Relaxed structures from a DFT study of a free-standing (100) film of 8 cation layers cut from tetragonal (P42/nmc) ZrO2; indexed on a 3.6 × 3.6 × 5.2 Å cell, with 3 × (O replaced by 2 F) on each face per 37 Å² cell

They can include metastable forms, forms that only their symmetry keeps from distorting, and reference structures, such as a clean host or a free molecule. Many lattices were held, and may come from another functional. Learned potentials proposed many of the starting structures, and made any amorphous part.

A film (12 F, 26 O and 16 Zr atoms), relaxed in r2SCAN+rVV10:
54
Lattice="5.2038 0 0 0 7.1895 0 0 0 30.7" pbc="T T F"
F 2.315 7.177 7.008
F 2.354 3.792 7.412
F 4.962 7.116 8.023
Zr 3.181 0.035 8.676
F 4.189 5.073 9.078
F 1.554 1.605 9.182
O 3.969 1.96 9.207
Zr 2.62 3.512 9.268
F 1.776 5.59 9.39
O 1.084 3.544 10.736
O 3.682 7.042 10.795
Zr 5.144 1.779 10.877
Zr 0.031 5.441 11.041
O 3.725 3.717 11.073
O 0.971 0.064 11.192
O 1.558 5.333 12.63
Zr 2.622 7.187 12.631
O 4.138 1.733 12.668
O 1.559 1.84 12.82
Zr 2.605 3.573 12.787
O 4.174 5.497 12.802
O 3.585 0.076 14.519
Zr 0 1.754 14.507
O 1.025 3.634 14.515
O 3.677 3.566 14.543
Zr 5.182 5.419 14.597
O 1.044 7.154 14.57
O 4.107 1.717 16.341
O 1.509 1.875 16.283
Zr 2.603 3.564 16.294
O 4.128 5.521 16.346
Zr 2.59 0.006 16.382
O 1.549 5.299 16.391
O 0.877 0.026 17.714
O 3.79 3.618 18.002
Zr 5.141 1.777 18.1
Zr 0.096 5.397 18.13
O 3.612 0.048 18.334
O 1.179 3.536 18.326
F 1.492 1.42 19.707
O 1.602 5.659 19.747
Zr 2.733 3.729 19.823
O 4.077 2.018 20.048
O 4.189 5.21 19.998
Zr 3.043 7.132 20.323
O 1.359 3.496 21.304
O 4.824 7.178 21.419
Zr 0.39 5.283 21.745
Zr 0.197 1.901 21.839
F 2.169 1.099 21.96
F 4.14 3.663 22.007
F 2.412 5.875 22.023
F 0.24 5.398 23.618
F 5.128 1.825 23.692

A film (12 F, 26 O and 16 Zr atoms), relaxed in r2SCAN+rVV10:
54
Lattice="5.2038 0 0 0 7.1895 0 0 0 30.7" pbc="T T F"
F 2.316 7.16 7.008
F 2.361 3.415 7.411
F 4.964 0.083 8.027
Zr 3.183 7.15 8.676
F 4.198 2.128 9.087
O 3.974 5.232 9.214
F 1.554 5.587 9.201
Zr 2.619 3.683 9.27
F 1.787 1.603 9.377
O 1.075 3.637 10.736
O 3.671 0.144 10.797
Zr 5.146 5.418 10.895
Zr 0.017 1.758 11.038
O 3.716 3.484 11.081
O 0.961 7.149 11.188
Zr 2.609 0.002 12.63
O 1.537 1.862 12.67
O 4.123 5.468 12.681
O 4.162 1.692 12.795
Zr 2.589 3.629 12.786
O 1.541 5.352 12.775
O 1.011 3.592 14.521
O 3.663 3.627 14.539
Zr 5.161 5.446 14.529
O 3.562 7.124 14.521
O 1.024 0.016 14.569
Zr 0 1.784 14.568
O 4.097 1.7 16.32
O 1.518 1.878 16.336
Zr 2.6 3.587 16.296
O 1.54 5.306 16.347
O 4.142 5.498 16.359
Zr 2.587 7.175 16.386
O 0.874 0.01 17.72
O 3.783 3.585 18.001
Zr 5.151 1.77 18.098
Zr 0.084 5.389 18.122
O 3.61 0.053 18.329
O 1.172 3.554 18.323
F 1.51 1.436 19.687
Zr 2.73 3.723 19.821
O 1.61 5.656 19.753
O 4.191 5.204 19.988
O 4.09 2.016 20.053
Zr 3.047 7.127 20.32
O 1.365 3.49 21.308
O 4.83 7.174 21.411
Zr 0.399 5.281 21.74
Zr 0.195 1.899 21.84
F 2.166 1.092 21.949
F 4.146 3.665 22.007
F 2.422 5.871 22.026
F 0.249 5.404 23.613
F 5.119 1.817 23.692

A film (12 F, 26 O and 16 Zr atoms), relaxed in r2SCAN+rVV10:
54
Lattice="5.2038 0 0 0 7.1895 0 0 0 30.5" pbc="T T F"
F 3.493 0.189 6.999
F 2.555 3.976 7.273
F 0.85 6.922 7.979
Zr 2.616 0.106 8.652
F 4.265 2.027 8.88
F 4.446 5.022 8.966
Zr 2.718 3.521 9.112
O 1.726 1.812 9.194
F 2.008 5.437 9.481
O 3.751 7.186 10.538
O 1.152 3.629 10.742
Zr 0.137 1.797 10.769
Zr 0.071 5.437 10.844
O 1.088 0.003 10.939
O 3.811 3.548 10.892
Zr 2.708 0.019 12.414
O 4.24 1.652 12.539
O 1.619 1.831 12.537
O 4.191 5.491 12.549
Zr 2.621 3.615 12.577
O 1.599 5.384 12.569
O 3.677 3.582 14.333
O 1.047 0.008 14.374
O 3.633 0.001 14.352
Zr 0.01 1.78 14.367
O 1.051 3.588 14.353
Zr 0.024 5.409 14.405
O 1.556 1.8 16.147
Zr 2.598 3.609 16.132
O 1.561 5.381 16.123
O 4.18 5.385 16.148
Zr 2.583 7.169 16.093
O 4.135 1.807 16.166
O 1.007 0.004 17.931
Zr 5.189 1.773 17.922
O 3.62 7.087 17.949
O 0.987 3.558 17.962
O 3.569 3.736 17.961
Zr 5.101 5.37 18.087
O 3.998 1.839 19.607
O 1.517 5.386 19.563
Zr 2.466 3.591 19.729
Zr 2.535 7.141 19.654
O 1.453 1.758 19.757
O 4.059 5.394 19.961
F 0.604 7.142 21.029
O 0.875 3.577 21.302
Zr 5.089 1.867 21.389
F 3.365 0.362 21.534
F 3.542 3.361 21.618
Zr 5.192 5.282 21.849
F 1.755 5.648 22.526
F 0.04 1.427 23.232
F 4.313 5.199 23.501

A film (12 F, 26 O and 16 Zr atoms), relaxed in r2SCAN+rVV10:
54
Lattice="5.2038 0 0 0 7.1895 0 0 0 30.9" pbc="T T F"
F 3.785 3.412 7.014
F 2.719 6.733 7.499
F 1.257 3.978 7.59
Zr 2.804 3.577 8.596
Zr 2.63 0.286 9.248
O 4.039 1.774 9.16
F 4.426 5.083 9.212
O 1.55 1.964 9.275
F 1.934 5.341 9.639
Zr 0.03 1.793 10.767
O 1.181 0.056 10.917
F 3.395 3.58 10.883
O 3.818 7.089 10.938
Zr 0.116 5.447 11.064
O 0.794 3.583 11.304
Zr 2.689 0.02 12.709
O 4.126 1.84 12.663
O 4.159 5.313 12.749
Zr 2.5 3.566 12.836
O 1.565 5.475 12.779
O 1.578 1.721 12.861
Zr 5.165 1.8 14.454
O 1.008 3.586 14.473
O 3.652 7.178 14.521
O 3.599 3.577 14.581
Zr 0.012 5.402 14.579
O 1.009 0.016 14.65
O 1.597 5.363 16.25
O 4.21 1.803 16.319
Zr 2.594 7.167 16.321
O 1.597 1.794 16.426
Zr 2.646 3.579 16.446
O 4.157 5.39 16.38
O 1.029 3.658 18.04
Zr 0.105 1.813 18.064
O 1.041 7.094 18.12
O 3.651 0.067 18.15
O 3.684 3.538 18.237
Zr 5.122 5.359 18.19
O 1.812 1.796 19.596
Zr 2.491 7.123 19.836
F 4.414 1.798 20.017
O 1.425 5.324 19.983
O 3.992 5.479 19.961
Zr 2.576 3.587 20.133
F 0.672 0.038 21.263
O 1.056 3.415 21.625
F 3.384 0.294 21.688
O 3.77 3.604 21.739
Zr 5.18 5.093 21.651
Zr 5.006 1.802 22.304
F 1.349 1.403 23.311
F 5.091 5.833 23.402
F 4.024 1.965 23.886

A film (12 F, 26 O and 16 Zr atoms), relaxed in r2SCAN+rVV10:
54
Lattice="5.2038 0 0 0 7.1895 0 0 0 30.7" pbc="T T F"
F 2.541 7.114 7.025
F 2.579 3.456 7.063
F 3.768 1.674 8.661
F 0.403 4.033 8.7
F 0.467 6.468 8.762
Zr 2.384 3.377 8.932
Zr 2.473 7.182 8.896
O 3.142 5.294 9.241
O 1.373 1.637 9.466
Zr 4.886 5.235 10.398
O 3.771 3.298 10.604
O 3.926 0.128 10.77
Zr 5.172 1.816 10.922
F 1.399 6.568 10.933
O 1.158 3.802 11.044
O 4.09 5.197 12.307
O 1.375 1.518 12.383
Zr 2.628 3.623 12.526
Zr 2.806 7.147 12.688
O 3.973 1.943 12.787
O 1.724 5.47 13.154
O 4.295 7.039 14.121
O 1.458 3.316 14.241
Zr 0.15 5.343 14.444
Zr 0.112 1.743 14.48
O 1.627 0.288 14.636
O 4.079 3.732 14.576
O 3.891 1.62 16.125
Zr 2.672 3.626 16.079
O 1.281 5.174 16.191
O 1.229 2.141 16.444
O 3.849 5.612 16.372
Zr 2.494 0.017 16.459
O 0.804 0.008 17.588
O 3.633 3.533 17.911
Zr 5.029 1.86 18.01
Zr 5.123 5.435 18.12
O 3.58 0.215 18.369
O 0.944 3.666 18.473
F 1.277 1.458 19.626
O 1.413 5.799 19.746
Zr 2.545 3.789 19.799
O 4 5.274 19.92
O 3.855 2.138 20.125
Zr 2.885 0.044 20.326
O 1.234 3.57 21.317
O 4.65 0.07 21.403
Zr 0.265 5.388 21.724
Zr 0.001 2.006 21.83
F 1.945 1.149 21.927
F 2.309 5.936 21.992
F 4.044 3.821 22.06
F 0.204 5.579 23.595
F 4.897 1.878 23.675
